Relaxed structures from a DFT study of Ni(tmeda) adsorbed on Ni/Si-terminated NiSi(111)

They can include metastable forms and reference structures, such as a clean host or a free molecule. Learned potentials proposed many of the starting structures, and made any amorphous part.

A slab (C6H16N2Ni43Si48), relaxed in rev-vdW-DF2 with the first 51 atoms held:
115
Lattice="12.2077 0 0 -3.6401 9.4845 0 0 0 25" pbc="T T F"
Si 10.925 0.632 6
Si 5.643 3.794 6
Si 0.36 6.955 6
Ni 10.224 2.833 6.214
Ni 4.942 5.995 6.214
Ni -0.341 9.156 6.214
Si 5.426 0.475 6.349
Si 0.144 3.637 6.349
Si 7.069 6.798 6.349
Si 1.746 1.488 6.425
Si 8.671 4.65 6.425
Si 3.389 7.811 6.425
Ni 3.874 2.291 6.56
Ni -1.409 5.453 6.56
Ni 5.516 8.614 6.56
Si 8.455 1.331 6.774
Si 3.172 4.492 6.774
Si -2.11 7.654 6.774
Ni 6.365 2.25 7.511
Ni 1.083 5.412 7.511
Ni 8.008 8.573 7.511
Ni -0.119 1.743 7.78
Ni 6.806 4.905 7.78
Ni 1.523 8.066 7.78
Si 9.998 2.662 8.517
Si 4.716 5.824 8.517
Si -0.567 8.985 8.517
Ni 2.372 1.702 8.731
Ni 9.297 4.863 8.731
Ni 4.015 8.025 8.731
Si 6.102 0.357 8.942
Si 4.499 2.505 8.866
Si 0.82 3.518 8.942
Si -0.783 5.667 8.866
Si 7.745 6.68 8.942
Si 6.142 8.828 8.866
Ni 8.229 1.16 9.077
Ni 2.947 4.321 9.077
Ni -2.336 7.483 9.077
Si 0.603 0.2 9.291
Si 7.528 3.361 9.291
Si 2.246 6.522 9.291
Ni 10.721 1.119 10.028
Ni 5.438 4.28 10.028
Ni 0.156 7.441 10.028
Ni 4.236 0.612 10.296
Ni -1.046 3.773 10.296
Ni 5.879 6.934 10.296
Si 2.147 1.531 11.033
Si 9.072 4.692 11.033
Si 3.789 7.854 11.033
Ni 1.451 3.714 11.238
Ni 8.369 6.882 11.245
Ni 6.704 0.573 11.26
Si 8.854 1.346 11.403
Si 5.164 2.396 11.447
Si 3.58 4.523 11.431
Si -1.693 7.669 11.429
Si -0.105 5.522 11.483
Si 6.823 8.693 11.459
Ni 0.388 0 11.571
Ni 7.306 3.182 11.586
Ni 2.029 6.329 11.599
Si -0.311 2.221 11.791
Si 6.596 5.396 11.788
Si 1.324 8.535 11.752
Ni 9.789 3.126 12.522
Ni 4.468 6.318 12.604
Ni -0.791 9.456 12.605
Ni 4.96 8.933 12.795
Ni 3.306 2.591 12.871
Ni -1.984 5.752 12.852
Si 6.568 0.278 13.615
Si 1.274 3.414 13.633
Si 8.189 6.577 13.639
Ni 5.777 2.492 13.665
Ni 0.443 5.64 13.723
Ni 7.361 8.802 13.692
Si 7.908 3.193 13.937
Ni 1.144 8.138 13.928
Si -2.732 9.473 13.899
Si 9.526 1.227 14.01
Ni -0.485 1.83 13.984
Si 4.259 4.361 14.005
Ni 6.456 4.991 13.97
Si 2.571 6.246 14.029
Si -1.05 7.513 14.018
Si 4.252 0.916 14.223
Si -1.094 4.034 14.263
Si 5.838 7.214 14.315
Ni 3.76 7.997 14.799
H 1.987 1.418 16.205
H 6.687 0.939 16.286
N 4.056 0.968 16.341
H 1.091 8.472 16.281
H -1.267 9.159 16.362
H 3.683 3.034 16.532
H 5.405 2.609 16.552
H 8.982 0.268 16.674
C 2.64 0.686 16.699
N 3.64 8.491 16.821
C 4.412 2.298 16.898
C 1.256 9.353 16.93
C 6.387 0.187 17.032
H 5.69 8.069 17.145
H 2.237 6.96 17.288
C 4.991 8.903 17.277
H 3.946 6.526 17.5
C 3.21 7.33 17.632
H 2.518 0.754 17.794
H 0.843 9.13 17.93
H 6.605 0.608 18.035
H 4.375 2.257 18.001
H 4.958 9.2 18.344
H 3.152 7.602 18.706

A slab (C6H16N2Ni43Si48), relaxed in rev-vdW-DF2 with the first 51 atoms held:
115
Lattice="12.2077 0 0 -3.6401 9.4845 0 0 0 25" pbc="T T F"
Si 10.925 0.632 6
Si 5.643 3.794 6
Si 0.36 6.955 6
Ni 10.224 2.833 6.214
Ni 4.942 5.995 6.214
Ni -0.341 9.156 6.214
Si 5.426 0.475 6.349
Si 0.144 3.637 6.349
Si 7.069 6.798 6.349
Si 1.746 1.488 6.425
Si 8.671 4.65 6.425
Si 3.389 7.811 6.425
Ni 3.874 2.291 6.56
Ni -1.409 5.453 6.56
Ni 5.516 8.614 6.56
Si 8.455 1.331 6.774
Si 3.172 4.492 6.774
Si -2.11 7.654 6.774
Ni 6.365 2.25 7.511
Ni 1.083 5.412 7.511
Ni 8.008 8.573 7.511
Ni -0.119 1.743 7.78
Ni 6.806 4.905 7.78
Ni 1.523 8.066 7.78
Si 9.998 2.662 8.517
Si 4.716 5.824 8.517
Si -0.567 8.985 8.517
Ni 2.372 1.702 8.731
Ni 9.297 4.863 8.731
Ni 4.015 8.025 8.731
Si 6.102 0.357 8.942
Si 4.499 2.505 8.866
Si 0.82 3.518 8.942
Si -0.783 5.667 8.866
Si 7.745 6.68 8.942
Si 6.142 8.828 8.866
Ni 8.229 1.16 9.077
Ni 2.947 4.321 9.077
Ni -2.336 7.483 9.077
Si 0.603 0.2 9.291
Si 7.528 3.361 9.291
Si 2.246 6.522 9.291
Ni 10.721 1.119 10.028
Ni 5.438 4.28 10.028
Ni 0.156 7.441 10.028
Ni 4.236 0.612 10.296
Ni -1.046 3.773 10.296
Ni 5.879 6.934 10.296
Si 2.147 1.531 11.033
Si 9.072 4.692 11.033
Si 3.789 7.854 11.033
Ni 1.447 3.714 11.236
Ni 8.369 6.883 11.243
Ni 6.705 0.573 11.266
Si 8.856 1.34 11.411
Si 5.164 2.395 11.443
Si 3.577 4.522 11.418
Si -1.696 7.669 11.427
Si -0.11 5.522 11.482
Si 6.824 8.692 11.471
Ni 0.391 0.005 11.582
Ni 7.306 3.18 11.586
Ni 2.023 6.33 11.591
Si 1.327 8.538 11.748
Si -0.317 2.221 11.797
Si 6.604 5.395 11.787
Ni 9.783 3.124 12.529
Ni 4.487 6.317 12.584
Ni -0.798 9.454 12.6
Ni 4.957 8.926 12.811
Ni 3.305 2.591 12.861
Ni -1.987 5.752 12.852
Si 6.573 0.283 13.632
Si 1.271 3.413 13.628
Si 8.189 6.587 13.64
Ni 5.767 2.487 13.663
Ni 0.438 5.64 13.723
Ni 7.37 8.812 13.705
Si 0.923 0.004 13.935
Si 7.898 3.185 13.942
Ni 1.142 8.132 13.915
Si 9.523 1.222 14.034
Ni -0.485 1.834 13.994
Si 4.268 4.368 13.966
Ni 6.459 4.999 13.972
Si 2.571 6.238 13.961
Si -1.053 7.515 14.015
Si 4.24 0.894 14.217
Si -1.099 4.036 14.264
Si 5.843 7.231 14.336
Ni 3.745 7.979 14.79
H 6.204 0.967 16.227
H 3.026 2.823 16.247
N 4.112 1.007 16.346
H 4.799 3.013 16.387
H 1.294 7.989 16.37
H -0.656 8.69 16.545
H 2.037 0.711 16.577
C 3.932 2.432 16.73
N 3.332 8.017 16.809
C 2.972 0.24 16.911
C 5.439 0.558 16.906
H 2.59 6.033 16.861
H 8.061 0.344 17.092
H 4.357 6.185 17.073
C 1.954 8.528 17.072
C 3.386 6.628 17.329
H 5.334 8.337 17.379
C 4.358 8.819 17.517
H 3.836 2.504 17.827
H 5.558 1.057 17.884
H 3.02 0.259 18.014
H 1.668 8.239 18.104
H 3.247 6.627 18.429
H 4.126 8.88 18.599

A slab (C6H16N2Ni43Si48), relaxed in rev-vdW-DF2 with the first 51 atoms held:
115
Lattice="12.2077 0 0 -3.6401 9.4845 0 0 0 25" pbc="T T F"
Si 10.925 0.632 6
Si 5.643 3.794 6
Si 0.36 6.955 6
Ni 10.224 2.833 6.214
Ni 4.942 5.995 6.214
Ni -0.341 9.156 6.214
Si 5.426 0.475 6.349
Si 0.144 3.637 6.349
Si 7.069 6.798 6.349
Si 1.746 1.488 6.425
Si 8.671 4.65 6.425
Si 3.389 7.811 6.425
Ni 3.874 2.291 6.56
Ni -1.409 5.453 6.56
Ni 5.516 8.614 6.56
Si 8.455 1.331 6.774
Si 3.172 4.492 6.774
Si -2.11 7.654 6.774
Ni 6.365 2.25 7.511
Ni 1.083 5.412 7.511
Ni 8.008 8.573 7.511
Ni -0.119 1.743 7.78
Ni 6.806 4.905 7.78
Ni 1.523 8.066 7.78
Si 9.998 2.662 8.517
Si 4.716 5.824 8.517
Si -0.567 8.985 8.517
Ni 2.372 1.702 8.731
Ni 9.297 4.863 8.731
Ni 4.015 8.025 8.731
Si 6.102 0.357 8.942
Si 4.499 2.505 8.866
Si 0.82 3.518 8.942
Si -0.783 5.667 8.866
Si 7.745 6.68 8.942
Si 6.142 8.828 8.866
Ni 8.229 1.16 9.077
Ni 2.947 4.321 9.077
Ni -2.336 7.483 9.077
Si 0.603 0.2 9.291
Si 7.528 3.361 9.291
Si 2.246 6.522 9.291
Ni 10.721 1.119 10.028
Ni 5.438 4.28 10.028
Ni 0.156 7.441 10.028
Ni 4.236 0.612 10.296
Ni -1.046 3.773 10.296
Ni 5.879 6.934 10.296
Si 2.147 1.531 11.033
Si 9.072 4.692 11.033
Si 3.789 7.854 11.033
Ni 1.44 3.709 11.235
Ni 8.37 6.88 11.243
Ni 6.707 0.574 11.265
Si 8.859 1.336 11.416
Si 3.57 4.508 11.402
Si -1.706 7.696 11.411
Si 5.159 2.384 11.464
Si -0.102 5.532 11.461
Si 6.818 8.677 11.525
Ni 0.377 0.016 11.57
Ni 7.303 3.174 11.585
Ni 2.029 6.335 11.585
Si -0.337 2.226 11.803
Si 6.602 5.389 11.788
Si 1.33 8.547 11.766
Ni 9.756 3.135 12.546
Ni 4.498 6.306 12.527
Ni -0.821 9.475 12.65
Ni -1.985 5.741 12.815
Ni 3.286 2.612 12.876
Ni 4.92 8.928 12.868
Si 1.256 3.426 13.629
Si 8.154 6.597 13.614
Si 6.541 0.265 13.658
Ni 5.737 2.506 13.691
Ni 0.483 5.662 13.682
Ni 7.315 8.873 13.786
Si 0.869 0.204 13.89
Si 7.86 3.219 13.948
Si -0.985 7.476 13.92
Si 9.462 1.246 14.033
Ni -0.571 1.925 14.007
Si 4.234 4.421 13.953
Ni 6.428 5.029 13.989
Si 2.607 6.371 13.957
Ni 1.165 8.171 13.957
Si 4.211 0.93 14.27
Si -1.098 4.112 14.253
Si 5.79 7.229 14.299
Ni -2.84 7.787 15.089
H 1.864 0.69 16.217
H 2.886 2.981 16.247
H 4.67 3.107 16.326
N 3.913 1.131 16.408
H -0.172 7.993 16.468
H 5.996 1.211 16.714
C 3.793 2.579 16.72
H -1.188 5.902 16.748
H 1.674 9.055 16.794
C 2.669 0.475 16.94
N -2.17 7.758 17.026
C 5.141 0.618 17.07
H 9.3 5.782 17.205
C -0.867 8.456 17.187
C -1.975 6.333 17.383
H -3.433 9.374 17.589
H 3.736 2.712 17.814
H 8.073 7.756 17.788
H 2.415 0.991 17.884
C 8.994 8.344 17.896
H 5.045 0.723 18.164
H -0.486 8.26 18.211
H -1.685 6.236 18.448
H -2.894 8.328 18.958
